Relaxed structures from a DFT study of these cases:
- a 2-atom Au cluster on Pt(111)
- a single Au adatom on Pt(111)
- a 3-atom Au cluster on Pt(111)
- a 4-atom Au cluster on Pt(111)
- a 5-atom Au cluster on Pt(111)
- a 6-atom Au cluster on Pt(111)

They can include metastable forms and reference structures, such as a clean host or a free molecule. Learned potentials proposed many of the starting structures, and made any amorphous part.

A slab (Au5Pt64), relaxed in r2SCAN+rVV10 with the first 32 atoms held:
69
Lattice="11.1036 0 0 5.5518 9.616 0 0 0 25.3" pbc="T T F"
Pt 1.388 0.801 2
Pt 4.164 0.801 2
Pt 6.94 0.801 2
Pt 9.716 0.801 2
Pt 2.776 3.205 2
Pt 5.552 3.205 2
Pt 8.328 3.205 2
Pt 11.104 3.205 2
Pt 4.164 5.609 2
Pt 6.94 5.609 2
Pt 9.716 5.609 2
Pt 12.492 5.609 2
Pt 5.552 8.013 2
Pt 8.328 8.013 2
Pt 11.104 8.013 2
Pt 13.879 8.013 2
Pt 2.776 1.603 4.266
Pt 5.552 1.603 4.266
Pt 8.328 1.603 4.266
Pt 11.104 1.603 4.266
Pt 4.164 4.007 4.266
Pt 6.94 4.007 4.266
Pt 9.716 4.007 4.266
Pt 12.492 4.007 4.266
Pt 5.552 6.411 4.266
Pt 8.328 6.411 4.266
Pt 11.104 6.411 4.266
Pt 13.879 6.411 4.266
Pt 6.94 8.815 4.266
Pt 9.716 8.815 4.266
Pt 12.492 8.815 4.266
Pt 15.267 8.815 4.266
Pt 2.771 0.029 6.495
Pt 8.331 0 6.516
Pt 11.105 0.006 6.529
Pt 1.387 2.397 6.531
Pt 4.17 2.403 6.515
Pt 6.952 2.408 6.527
Pt 9.713 2.404 6.53
Pt 2.783 4.814 6.531
Pt 5.526 4.8 6.494
Pt 8.35 4.796 6.511
Pt 11.124 4.798 6.509
Pt 6.928 7.221 6.493
Pt 9.739 7.202 6.511
Pt 12.492 7.216 6.531
Pt 15.264 7.211 6.529
Pt 11.107 9.607 6.527
Pt 6.949 5.56 8.652
Pt 8.376 8.03 8.653
Pt 4.185 0.818 8.808
Pt 6.94 0.799 8.816
Pt 9.703 0.812 8.821
Pt 2.781 3.204 8.814
Pt 5.549 3.178 8.809
Pt 11.121 3.197 8.819
Pt 4.11 5.573 8.849
Pt 9.796 5.563 8.803
Pt 12.51 5.598 8.819
Pt 13.865 8.016 8.82
Pt 5.477 8.059 8.784
Pt 1.391 0.87 8.851
Pt 8.345 3.143 8.876
Pt 11.166 8.028 8.876
Au 5.644 6.295 10.917
Au 7.088 8.795 10.917
Au 8.18 4.832 10.97
Au 9.623 7.325 10.97
Au 7.609 6.827 12.724

A slab (Au5Pt64), relaxed in r2SCAN+rVV10 with the first 32 atoms held:
69
Lattice="11.1036 0 0 5.5518 9.616 0 0 0 25.3" pbc="T T F"
Pt 1.388 0.801 2
Pt 4.164 0.801 2
Pt 6.94 0.801 2
Pt 9.716 0.801 2
Pt 2.776 3.205 2
Pt 5.552 3.205 2
Pt 8.328 3.205 2
Pt 11.104 3.205 2
Pt 4.164 5.609 2
Pt 6.94 5.609 2
Pt 9.716 5.609 2
Pt 12.492 5.609 2
Pt 5.552 8.013 2
Pt 8.328 8.013 2
Pt 11.104 8.013 2
Pt 13.879 8.013 2
Pt 2.776 1.603 4.266
Pt 5.552 1.603 4.266
Pt 8.328 1.603 4.266
Pt 11.104 1.603 4.266
Pt 4.164 4.007 4.266
Pt 6.94 4.007 4.266
Pt 9.716 4.007 4.266
Pt 12.492 4.007 4.266
Pt 5.552 6.411 4.266
Pt 8.328 6.411 4.266
Pt 11.104 6.411 4.266
Pt 13.879 6.411 4.266
Pt 6.94 8.815 4.266
Pt 9.716 8.815 4.266
Pt 12.492 8.815 4.266
Pt 15.267 8.815 4.266
Pt 4.174 2.411 6.496
Pt 6.941 2.408 6.52
Pt 9.714 2.404 6.522
Pt 12.472 2.4 6.504
Pt 5.547 4.82 6.523
Pt 8.324 4.811 6.515
Pt 11.099 4.798 6.525
Pt 13.885 4.84 6.497
Pt 4.164 7.198 6.533
Pt 6.946 7.214 6.523
Pt 9.714 7.218 6.523
Pt 12.475 7.219 6.533
Pt 8.312 9.611 6.513
Pt 11.124 9.606 6.506
Pt 13.882 9.614 6.518
Pt 16.644 9.599 6.507
Pt 4.126 0.833 8.675
Pt 2.71 3.233 8.662
Pt 1.331 0.746 8.804
Pt 7.027 0.766 8.794
Pt 9.723 0.79 8.815
Pt 8.343 3.214 8.818
Pt 5.624 3.276 8.775
Pt 6.941 5.62 8.818
Pt 9.704 5.614 8.81
Pt 12.472 5.618 8.808
Pt 5.53 8.003 8.824
Pt 8.27 7.955 8.831
Pt 11.126 7.977 8.838
Pt 13.892 8.003 8.815
Pt 11.033 3.222 8.858
Pt 4.155 5.663 8.883
Au 5.684 1.606 10.905
Au 1.444 2.458 10.942
Au 3.97 3.878 10.946
Au 9.627 8.964 10.919
Au 3.457 1.562 12.425

A slab (Au5Pt64), relaxed in RPBE with the first 32 atoms held:
69
Lattice="11.2939 0 0 5.6469 9.7808 0 0 0 25.7336" pbc="T T F"
Pt 1.412 0.815 2.034
Pt 4.235 0.815 2.034
Pt 7.059 0.815 2.034
Pt 9.883 0.815 2.034
Pt 2.824 3.26 2.034
Pt 5.647 3.26 2.034
Pt 8.471 3.26 2.034
Pt 11.294 3.26 2.034
Pt 4.235 5.705 2.034
Pt 7.059 5.705 2.034
Pt 9.883 5.705 2.034
Pt 12.706 5.705 2.034
Pt 5.647 8.15 2.034
Pt 8.471 8.15 2.034
Pt 11.294 8.15 2.034
Pt 14.117 8.15 2.034
Pt 2.824 1.631 4.339
Pt 5.647 1.631 4.339
Pt 8.471 1.631 4.339
Pt 11.294 1.631 4.339
Pt 4.235 4.076 4.339
Pt 7.059 4.076 4.339
Pt 9.883 4.076 4.339
Pt 12.706 4.076 4.339
Pt 5.647 6.521 4.339
Pt 8.471 6.521 4.339
Pt 11.294 6.521 4.339
Pt 14.117 6.521 4.339
Pt 7.059 8.966 4.339
Pt 9.883 8.966 4.339
Pt 12.706 8.966 4.339
Pt 15.529 8.966 4.339
Pt 11.296 0.007 6.623
Pt 4.229 2.448 6.605
Pt 7.059 2.446 6.61
Pt 9.89 2.446 6.628
Pt 12.698 2.452 6.624
Pt 5.648 4.899 6.631
Pt 8.475 4.897 6.628
Pt 11.283 4.885 6.64
Pt 14.117 4.895 6.621
Pt 7.066 7.335 6.623
Pt 9.884 7.327 6.624
Pt 12.709 7.335 6.621
Pt 15.517 7.329 6.623
Pt 8.465 9.778 6.636
Pt 11.293 9.775 6.605
Pt 14.125 9.778 6.631
Pt 5.632 8.143 8.838
Pt 4.284 0.844 8.944
Pt 7.023 0.818 8.942
Pt 1.493 0.864 8.929
Pt 9.795 0.854 8.921
Pt 5.631 3.229 8.942
Pt 2.836 3.269 8.941
Pt 8.455 3.252 8.932
Pt 7.048 5.611 8.921
Pt 12.701 5.704 8.946
Pt 8.553 8.198 8.929
Pt 11.307 8.158 8.941
Pt 11.304 3.313 8.984
Pt 4.17 5.651 8.976
Pt 9.932 5.689 8.983
Pt 14.037 8.123 8.976
Au 11.303 1.624 11.165
Au 5.607 6.497 11.177
Au 8.47 6.532 11.165
Au 15.489 8.943 11.178
Au 7.094 8.987 11.249

A slab (Au5Pt64), relaxed in PBEsol with the first 32 atoms held:
69
Lattice="11.0829 0 0 5.5415 9.5981 0 0 0 25.2529" pbc="T T F"
Pt 1.386 0.799 1.996
Pt 4.156 0.799 1.996
Pt 6.927 0.799 1.996
Pt 9.698 0.799 1.996
Pt 2.771 3.199 1.996
Pt 5.542 3.199 1.996
Pt 8.312 3.199 1.996
Pt 11.083 3.199 1.996
Pt 4.156 5.599 1.996
Pt 6.927 5.599 1.996
Pt 9.698 5.599 1.996
Pt 12.469 5.599 1.996
Pt 5.542 7.998 1.996
Pt 8.312 7.998 1.996
Pt 11.083 7.998 1.996
Pt 13.853 7.998 1.996
Pt 2.771 1.6 4.258
Pt 5.542 1.6 4.258
Pt 8.312 1.6 4.258
Pt 11.083 1.6 4.258
Pt 4.156 4 4.258
Pt 6.927 4 4.258
Pt 9.698 4 4.258
Pt 12.469 4 4.258
Pt 5.542 6.399 4.258
Pt 8.312 6.399 4.258
Pt 11.083 6.399 4.258
Pt 13.853 6.399 4.258
Pt 6.927 8.799 4.258
Pt 9.698 8.799 4.258
Pt 12.469 8.799 4.258
Pt 15.239 8.799 4.258
Pt 2.775 0.003 6.506
Pt 11.085 0.015 6.494
Pt 4.153 2.403 6.491
Pt 6.928 2.401 6.495
Pt 9.703 2.407 6.505
Pt 12.464 2.413 6.502
Pt 5.538 4.802 6.507
Pt 8.321 4.801 6.505
Pt 11.078 4.797 6.519
Pt 13.852 4.802 6.503
Pt 6.94 7.194 6.494
Pt 9.707 7.189 6.502
Pt 12.47 7.197 6.504
Pt 15.223 7.19 6.498
Pt 11.084 9.595 6.491
Pt 13.854 9.595 6.507
Pt 1.47 0.849 8.749
Pt 9.613 0.838 8.742
Pt 6.917 5.507 8.742
Pt 5.536 7.996 8.654
Pt 8.396 8.049 8.749
Pt 4.206 0.829 8.786
Pt 6.896 0.804 8.783
Pt 2.784 3.209 8.782
Pt 5.529 3.172 8.783
Pt 8.301 3.194 8.776
Pt 11.094 3.252 8.816
Pt 4.094 5.549 8.808
Pt 9.748 5.584 8.816
Pt 12.466 5.598 8.787
Pt 11.097 8.006 8.782
Pt 13.779 7.971 8.808
Au 11.091 1.57 10.917
Au 5.516 6.403 10.932
Au 8.29 6.421 10.917
Au 15.229 8.776 10.932
Au 6.961 8.818 10.999

A slab (Au5Pt64), relaxed in RPBE with the first 32 atoms held:
69
Lattice="11.2939 0 0 5.6469 9.7808 0 0 0 25.7336" pbc="T T F"
Pt 1.412 0.815 2.034
Pt 4.235 0.815 2.034
Pt 7.059 0.815 2.034
Pt 9.883 0.815 2.034
Pt 2.824 3.26 2.034
Pt 5.647 3.26 2.034
Pt 8.471 3.26 2.034
Pt 11.294 3.26 2.034
Pt 4.235 5.705 2.034
Pt 7.059 5.705 2.034
Pt 9.883 5.705 2.034
Pt 12.706 5.705 2.034
Pt 5.647 8.15 2.034
Pt 8.471 8.15 2.034
Pt 11.294 8.15 2.034
Pt 14.117 8.15 2.034
Pt 2.824 1.631 4.339
Pt 5.647 1.631 4.339
Pt 8.471 1.631 4.339
Pt 11.294 1.631 4.339
Pt 4.235 4.076 4.339
Pt 7.059 4.076 4.339
Pt 9.883 4.076 4.339
Pt 12.706 4.076 4.339
Pt 5.647 6.521 4.339
Pt 8.471 6.521 4.339
Pt 11.294 6.521 4.339
Pt 14.117 6.521 4.339
Pt 7.059 8.966 4.339
Pt 9.883 8.966 4.339
Pt 12.706 8.966 4.339
Pt 15.529 8.966 4.339
Pt 0.001 0.001 6.637
Pt 2.817 0.023 6.604
Pt 8.473 -0.001 6.617
Pt 1.41 2.434 6.634
Pt 4.241 2.443 6.614
Pt 7.071 2.45 6.63
Pt 9.877 2.447 6.633
Pt 2.833 4.899 6.634
Pt 5.624 4.886 6.604
Pt 8.488 4.882 6.624
Pt 11.309 4.882 6.615
Pt 4.235 7.335 6.637
Pt 7.049 7.342 6.609
Pt 9.899 7.325 6.624
Pt 12.701 7.34 6.634
Pt 11.296 9.768 6.63
Pt 7.064 5.652 8.813
Pt 8.519 8.173 8.813
Pt 4.26 0.837 8.938
Pt 7.061 0.814 8.948
Pt 5.641 3.229 8.938
Pt 11.315 3.249 8.949
Pt 2.828 3.258 8.944
Pt 12.726 5.694 8.949
Pt 5.569 8.196 8.939
Pt 9.867 0.829 8.95
Pt 1.415 0.878 8.998
Pt 8.489 3.202 9.022
Pt 4.182 5.672 8.998
Pt 9.962 5.66 8.956
Pt 11.354 8.165 9.022
Pt 14.098 8.157 8.951
Au 5.733 6.403 11.131
Au 7.204 8.951 11.132
Au 8.323 4.91 11.182
Au 9.791 7.453 11.182
Au 7.74 6.943 13.007

A slab (Au5Pt64), relaxed in PBEsol with the first 32 atoms held:
69
Lattice="11.0829 0 0 5.5415 9.5981 0 0 0 25.2529" pbc="T T F"
Pt 1.386 0.799 1.996
Pt 4.156 0.799 1.996
Pt 6.927 0.799 1.996
Pt 9.698 0.799 1.996
Pt 2.771 3.199 1.996
Pt 5.542 3.199 1.996
Pt 8.312 3.199 1.996
Pt 11.083 3.199 1.996
Pt 4.156 5.599 1.996
Pt 6.927 5.599 1.996
Pt 9.698 5.599 1.996
Pt 12.469 5.599 1.996
Pt 5.542 7.998 1.996
Pt 8.312 7.998 1.996
Pt 11.083 7.998 1.996
Pt 13.853 7.998 1.996
Pt 2.771 1.6 4.258
Pt 5.542 1.6 4.258
Pt 8.312 1.6 4.258
Pt 11.083 1.6 4.258
Pt 4.156 4 4.258
Pt 6.927 4 4.258
Pt 9.698 4 4.258
Pt 12.469 4 4.258
Pt 5.542 6.399 4.258
Pt 8.312 6.399 4.258
Pt 11.083 6.399 4.258
Pt 13.853 6.399 4.258
Pt 6.927 8.799 4.258
Pt 9.698 8.799 4.258
Pt 12.469 8.799 4.258
Pt 15.239 8.799 4.258
Pt 2.765 0.025 6.481
Pt 8.314 0 6.498
Pt 11.083 0.004 6.513
Pt 1.385 2.391 6.512
Pt 4.161 2.397 6.497
Pt 6.937 2.404 6.509
Pt 9.693 2.4 6.512
Pt 2.778 4.805 6.512
Pt 5.517 4.792 6.481
Pt 8.332 4.788 6.495
Pt 11.099 4.79 6.494
Pt 6.915 7.206 6.479
Pt 9.717 7.188 6.495
Pt 12.466 7.203 6.512
Pt 15.236 7.197 6.513
Pt 11.085 9.588 6.509
Pt 6.932 5.553 8.636
Pt 8.355 8.018 8.636
Pt 4.176 0.817 8.777
Pt 6.929 0.8 8.78
Pt 9.685 0.812 8.784
Pt 1.388 0.859 8.824
Pt 8.328 3.145 8.845
Pt 2.775 3.197 8.777
Pt 5.537 3.174 8.777
Pt 11.102 3.189 8.782
Pt 4.106 5.568 8.824
Pt 9.774 5.555 8.782
Pt 12.487 5.589 8.782
Pt 5.468 8.041 8.767
Pt 11.138 8.013 8.845
Pt 13.837 8.005 8.785
Au 8.162 4.839 10.938
Au 5.645 6.289 10.893
Au 9.588 7.309 10.938
Au 7.074 8.765 10.893
Au 7.595 6.813 12.7

A slab (Au6Pt64), relaxed in r2SCAN+rVV10 with the first 32 atoms held:
70
Lattice="11.1036 0 0 5.5518 9.616 0 0 0 25.3" pbc="T T F"
Pt 1.388 0.801 2
Pt 4.164 0.801 2
Pt 6.94 0.801 2
Pt 9.716 0.801 2
Pt 2.776 3.205 2
Pt 5.552 3.205 2
Pt 8.328 3.205 2
Pt 11.104 3.205 2
Pt 4.164 5.609 2
Pt 6.94 5.609 2
Pt 9.716 5.609 2
Pt 12.492 5.609 2
Pt 5.552 8.013 2
Pt 8.328 8.013 2
Pt 11.104 8.013 2
Pt 13.879 8.013 2
Pt 2.776 1.603 4.266
Pt 5.552 1.603 4.266
Pt 8.328 1.603 4.266
Pt 11.104 1.603 4.266
Pt 4.164 4.007 4.266
Pt 6.94 4.007 4.266
Pt 9.716 4.007 4.266
Pt 12.492 4.007 4.266
Pt 5.552 6.411 4.266
Pt 8.328 6.411 4.266
Pt 11.104 6.411 4.266
Pt 13.879 6.411 4.266
Pt 6.94 8.815 4.266
Pt 9.716 8.815 4.266
Pt 12.492 8.815 4.266
Pt 15.267 8.815 4.266
Pt 0.008 0.005 6.51
Pt 2.787 0.015 6.519
Pt 5.55 0.016 6.52
Pt 8.328 0.005 6.511
Pt 1.406 2.407 6.519
Pt 6.93 2.406 6.52
Pt 9.72 2.403 6.521
Pt 2.788 4.799 6.52
Pt 5.548 4.799 6.52
Pt 8.316 4.802 6.505
Pt 11.124 4.802 6.504
Pt 4.168 7.211 6.511
Pt 6.941 7.217 6.521
Pt 9.72 7.233 6.504
Pt 12.5 7.218 6.522
Pt 4.168 2.407 6.554
Pt 9.724 5.615 8.673
Pt 1.385 0.8 8.818
Pt 6.961 0.8 8.819
Pt 9.725 0.758 8.829
Pt 8.335 3.119 8.772
Pt 11.114 3.119 8.773
Pt 4.172 5.629 8.819
Pt 6.868 5.66 8.772
Pt 12.58 5.66 8.773
Pt 5.518 8.044 8.829
Pt 13.931 8.044 8.83
Pt 8.258 8.067 8.773
Pt 11.191 8.066 8.773
Pt 4.172 0.85 8.853
Pt 2.821 3.19 8.853
Pt 5.523 3.19 8.853
Au 6.971 4.025 10.968
Au 9.726 3.981 11.024
Au 12.482 4.027 10.97
Au 8.31 6.434 11.024
Au 11.142 6.434 11.027
Au 9.727 8.797 10.97

A slab (Au6Pt64), relaxed in r2SCAN+rVV10 with the first 32 atoms held:
70
Lattice="11.1036 0 0 5.5518 9.616 0 0 0 25.3" pbc="T T F"
Pt 1.388 0.801 2
Pt 4.164 0.801 2
Pt 6.94 0.801 2
Pt 9.716 0.801 2
Pt 2.776 3.205 2
Pt 5.552 3.205 2
Pt 8.328 3.205 2
Pt 11.104 3.205 2
Pt 4.164 5.609 2
Pt 6.94 5.609 2
Pt 9.716 5.609 2
Pt 12.492 5.609 2
Pt 5.552 8.013 2
Pt 8.328 8.013 2
Pt 11.104 8.013 2
Pt 13.879 8.013 2
Pt 2.776 1.603 4.266
Pt 5.552 1.603 4.266
Pt 8.328 1.603 4.266
Pt 11.104 1.603 4.266
Pt 4.164 4.007 4.266
Pt 6.94 4.007 4.266
Pt 9.716 4.007 4.266
Pt 12.492 4.007 4.266
Pt 5.552 6.411 4.266
Pt 8.328 6.411 4.266
Pt 11.104 6.411 4.266
Pt 13.879 6.411 4.266
Pt 6.94 8.815 4.266
Pt 9.716 8.815 4.266
Pt 12.492 8.815 4.266
Pt 15.267 8.815 4.266
Pt 0.006 0.001 6.523
Pt 2.78 0.004 6.522
Pt 5.555 0.008 6.534
Pt 8.327 0.01 6.517
Pt 4.188 2.398 6.508
Pt 6.943 2.4 6.536
Pt 9.713 2.404 6.522
Pt 12.482 2.398 6.511
Pt 2.795 4.813 6.502
Pt 5.565 4.802 6.52
Pt 8.33 4.806 6.522
Pt 11.09 4.8 6.512
Pt 4.172 7.218 6.523
Pt 6.944 7.207 6.511
Pt 9.718 7.208 6.524
Pt 12.497 7.231 6.5
Pt 2.781 3.187 8.681
Pt 12.481 5.606 8.679
Pt 1.338 0.748 8.824
Pt 4.205 0.773 8.815
Pt 9.719 0.81 8.823
Pt 6.972 0.859 8.849
Pt 5.631 3.2 8.841
Pt 8.334 3.208 8.836
Pt 11.034 3.161 8.832
Pt 6.964 5.613 8.834
Pt 9.639 5.574 8.842
Pt 4.271 5.656 8.796
Pt 5.599 8.017 8.833
Pt 8.301 8.008 8.819
Pt 11.031 8.023 8.764
Pt 13.969 8.056 8.77
Au 12.487 8.784 10.949
Au 2.764 1.619 10.951
Au 4.174 4.011 10.983
Au 12.441 3.974 11.02
Au 11.096 6.356 10.977
Au 13.927 6.42 11.026

A slab (Au6Pt64), relaxed in r2SCAN+rVV10 with the first 32 atoms held:
70
Lattice="11.1036 0 0 5.5518 9.616 0 0 0 25.3" pbc="T T F"
Pt 1.388 0.801 2
Pt 4.164 0.801 2
Pt 6.94 0.801 2
Pt 9.716 0.801 2
Pt 2.776 3.205 2
Pt 5.552 3.205 2
Pt 8.328 3.205 2
Pt 11.104 3.205 2
Pt 4.164 5.609 2
Pt 6.94 5.609 2
Pt 9.716 5.609 2
Pt 12.492 5.609 2
Pt 5.552 8.013 2
Pt 8.328 8.013 2
Pt 11.104 8.013 2
Pt 13.879 8.013 2
Pt 2.776 1.603 4.266
Pt 5.552 1.603 4.266
Pt 8.328 1.603 4.266
Pt 11.104 1.603 4.266
Pt 4.164 4.007 4.266
Pt 6.94 4.007 4.266
Pt 9.716 4.007 4.266
Pt 12.492 4.007 4.266
Pt 5.552 6.411 4.266
Pt 8.328 6.411 4.266
Pt 11.104 6.411 4.266
Pt 13.879 6.411 4.266
Pt 6.94 8.815 4.266
Pt 9.716 8.815 4.266
Pt 12.492 8.815 4.266
Pt 15.267 8.815 4.266
Pt 0.017 0.01 6.518
Pt 2.788 0.007 6.537
Pt 5.542 0.045 6.499
Pt 8.338 0.012 6.516
Pt 1.4 2.412 6.537
Pt 6.941 2.412 6.523
Pt 9.728 2.413 6.526
Pt 2.809 4.778 6.499
Pt 5.559 4.806 6.523
Pt 8.309 4.798 6.5
Pt 11.115 4.803 6.503
Pt 4.179 7.216 6.516
Pt 6.953 7.219 6.526
Pt 9.717 7.225 6.503
Pt 12.521 7.23 6.49
Pt 4.146 2.394 6.574
Pt 9.74 5.624 8.682
Pt 12.569 5.658 8.679
Pt 11.184 8.057 8.679
Pt 1.411 0.815 8.829
Pt 6.958 0.816 8.814
Pt 9.74 0.807 8.82
Pt 11.14 3.132 8.812
Pt 5.539 3.198 8.829
Pt 8.271 3.161 8.807
Pt 4.185 5.619 8.814
Pt 6.873 5.583 8.807
Pt 5.568 8.032 8.82
Pt 8.282 8.082 8.812
Pt 13.991 8.078 8.835
Pt 4.184 0.841 8.926
Pt 2.82 3.203 8.926
Au 9.658 3.971 10.933
Au 8.268 6.38 10.933
Au 12.437 4.356 10.996
Au 12.599 7.274 10.952
Au 9.991 8.594 10.996
Au 10.621 6.133 12.285

A slab (Au6Pt64), relaxed in RPBE with the first 32 atoms held:
70
Lattice="11.2939 0 0 5.6469 9.7808 0 0 0 25.7336" pbc="T T F"
Pt 1.412 0.815 2.034
Pt 4.235 0.815 2.034
Pt 7.059 0.815 2.034
Pt 9.883 0.815 2.034
Pt 2.824 3.26 2.034
Pt 5.647 3.26 2.034
Pt 8.471 3.26 2.034
Pt 11.294 3.26 2.034
Pt 4.235 5.705 2.034
Pt 7.059 5.705 2.034
Pt 9.883 5.705 2.034
Pt 12.706 5.705 2.034
Pt 5.647 8.15 2.034
Pt 8.471 8.15 2.034
Pt 11.294 8.15 2.034
Pt 14.117 8.15 2.034
Pt 2.824 1.631 4.339
Pt 5.647 1.631 4.339
Pt 8.471 1.631 4.339
Pt 11.294 1.631 4.339
Pt 4.235 4.076 4.339
Pt 7.059 4.076 4.339
Pt 9.883 4.076 4.339
Pt 12.706 4.076 4.339
Pt 5.647 6.521 4.339
Pt 8.471 6.521 4.339
Pt 11.294 6.521 4.339
Pt 14.117 6.521 4.339
Pt 7.059 8.966 4.339
Pt 9.883 8.966 4.339
Pt 12.706 8.966 4.339
Pt 15.529 8.966 4.339
Pt 0.006 0.004 6.605
Pt 2.833 0.007 6.625
Pt 5.638 0.007 6.625
Pt 8.465 0.004 6.605
Pt 1.423 2.451 6.625
Pt 7.049 2.451 6.625
Pt 9.883 2.452 6.632
Pt 2.825 4.88 6.625
Pt 5.646 4.88 6.625
Pt 8.461 4.886 6.618
Pt 11.304 4.886 6.619
Pt 4.235 7.33 6.605
Pt 7.064 7.333 6.632
Pt 9.883 7.347 6.619
Pt 12.701 7.333 6.633
Pt 4.236 2.446 6.66
Pt 9.883 5.707 8.841
Pt 1.401 0.809 8.937
Pt 7.073 0.809 8.938
Pt 9.884 0.768 8.946
Pt 8.47 3.174 8.93
Pt 11.296 3.174 8.93
Pt 4.236 5.721 8.938
Pt 6.983 5.749 8.93
Pt 12.783 5.75 8.931
Pt 5.606 8.176 8.946
Pt 8.396 8.197 8.93
Pt 11.37 8.197 8.931
Pt 14.161 8.176 8.947
Pt 4.237 0.856 8.993
Pt 2.859 3.242 8.993
Pt 5.614 3.242 8.993
Au 9.883 4.035 11.246
Au 7.07 4.082 11.184
Au 12.697 4.082 11.185
Au 8.436 6.542 11.247
Au 11.331 6.542 11.247
Au 9.883 8.955 11.184

A slab (Au6Pt64), relaxed in PBEsol with the first 32 atoms held:
70
Lattice="11.0829 0 0 5.5415 9.5981 0 0 0 25.2529" pbc="T T F"
Pt 1.386 0.799 1.996
Pt 4.156 0.799 1.996
Pt 6.927 0.799 1.996
Pt 9.698 0.799 1.996
Pt 2.771 3.199 1.996
Pt 5.542 3.199 1.996
Pt 8.312 3.199 1.996
Pt 11.083 3.199 1.996
Pt 4.156 5.599 1.996
Pt 6.927 5.599 1.996
Pt 9.698 5.599 1.996
Pt 12.469 5.599 1.996
Pt 5.542 7.998 1.996
Pt 8.312 7.998 1.996
Pt 11.083 7.998 1.996
Pt 13.853 7.998 1.996
Pt 2.771 1.6 4.258
Pt 5.542 1.6 4.258
Pt 8.312 1.6 4.258
Pt 11.083 1.6 4.258
Pt 4.156 4 4.258
Pt 6.927 4 4.258
Pt 9.698 4 4.258
Pt 12.469 4 4.258
Pt 5.542 6.399 4.258
Pt 8.312 6.399 4.258
Pt 11.083 6.399 4.258
Pt 13.853 6.399 4.258
Pt 6.927 8.799 4.258
Pt 9.698 8.799 4.258
Pt 12.469 8.799 4.258
Pt 15.239 8.799 4.258
Pt 0.005 0.004 6.492
Pt 2.779 0.012 6.504
Pt 5.536 0.012 6.505
Pt 8.31 0.004 6.492
Pt 1.4 2.401 6.505
Pt 4.158 2.401 6.538
Pt 6.915 2.401 6.505
Pt 9.699 2.397 6.505
Pt 2.778 4.789 6.505
Pt 5.537 4.789 6.505
Pt 8.3 4.792 6.493
Pt 11.098 4.792 6.492
Pt 4.157 7.195 6.492
Pt 6.925 7.202 6.505
Pt 9.699 7.216 6.492
Pt 12.473 7.202 6.505
Pt 9.701 5.601 8.662
Pt 1.378 0.796 8.782
Pt 4.159 0.841 8.826
Pt 6.941 0.796 8.783
Pt 9.701 0.755 8.79
Pt 8.316 3.113 8.752
Pt 11.085 3.114 8.753
Pt 2.807 3.183 8.827
Pt 5.511 3.182 8.826
Pt 4.159 5.614 8.783
Pt 6.854 5.646 8.752
Pt 12.547 5.646 8.753
Pt 5.504 8.025 8.79
Pt 8.239 8.044 8.753
Pt 11.163 8.044 8.753
Pt 13.898 8.024 8.79
Au 6.961 4.02 10.935
Au 12.441 4.02 10.936
Au 9.702 8.765 10.936
Au 9.701 3.978 10.996
Au 8.295 6.414 10.996
Au 11.108 6.414 10.997

A slab (Au6Pt64), relaxed in RPBE with the first 32 atoms held:
70
Lattice="11.2939 0 0 5.6469 9.7808 0 0 0 25.7336" pbc="T T F"
Pt 1.412 0.815 2.034
Pt 4.235 0.815 2.034
Pt 7.059 0.815 2.034
Pt 9.883 0.815 2.034
Pt 2.824 3.26 2.034
Pt 5.647 3.26 2.034
Pt 8.471 3.26 2.034
Pt 11.294 3.26 2.034
Pt 4.235 5.705 2.034
Pt 7.059 5.705 2.034
Pt 9.883 5.705 2.034
Pt 12.706 5.705 2.034
Pt 5.647 8.15 2.034
Pt 8.471 8.15 2.034
Pt 11.294 8.15 2.034
Pt 14.117 8.15 2.034
Pt 2.824 1.631 4.339
Pt 5.647 1.631 4.339
Pt 8.471 1.631 4.339
Pt 11.294 1.631 4.339
Pt 4.235 4.076 4.339
Pt 7.059 4.076 4.339
Pt 9.883 4.076 4.339
Pt 12.706 4.076 4.339
Pt 5.647 6.521 4.339
Pt 8.471 6.521 4.339
Pt 11.294 6.521 4.339
Pt 14.117 6.521 4.339
Pt 7.059 8.966 4.339
Pt 9.883 8.966 4.339
Pt 12.706 8.966 4.339
Pt 15.529 8.966 4.339
Pt 0.012 0.007 6.615
Pt 2.834 0 6.643
Pt 5.633 0.035 6.607
Pt 8.474 0.003 6.619
Pt 1.417 2.455 6.643
Pt 7.062 2.453 6.625
Pt 9.893 2.457 6.633
Pt 2.846 4.862 6.608
Pt 5.655 4.891 6.625
Pt 8.454 4.881 6.608
Pt 11.3 4.888 6.619
Pt 4.239 7.338 6.619
Pt 7.073 7.34 6.633
Pt 9.882 7.343 6.619
Pt 12.722 7.345 6.607
Pt 4.212 2.433 6.674
Pt 9.891 5.711 8.84
Pt 12.775 5.745 8.843
Pt 11.362 8.193 8.843
Pt 7.071 0.835 8.937
Pt 9.894 0.809 8.943
Pt 4.257 5.707 8.937
Pt 5.647 8.165 8.942
Pt 1.422 0.822 8.952
Pt 8.418 3.215 8.957
Pt 11.318 3.185 8.967
Pt 5.631 3.252 8.951
Pt 6.993 5.683 8.956
Pt 8.417 8.21 8.967
Pt 14.205 8.202 8.985
Pt 4.245 0.849 9.058
Pt 2.857 3.253 9.058
Au 9.817 4.036 11.154
Au 12.648 4.407 11.209
Au 8.403 6.483 11.153
Au 12.784 7.382 11.167
Au 10.14 8.749 11.209
Au 10.788 6.228 12.598
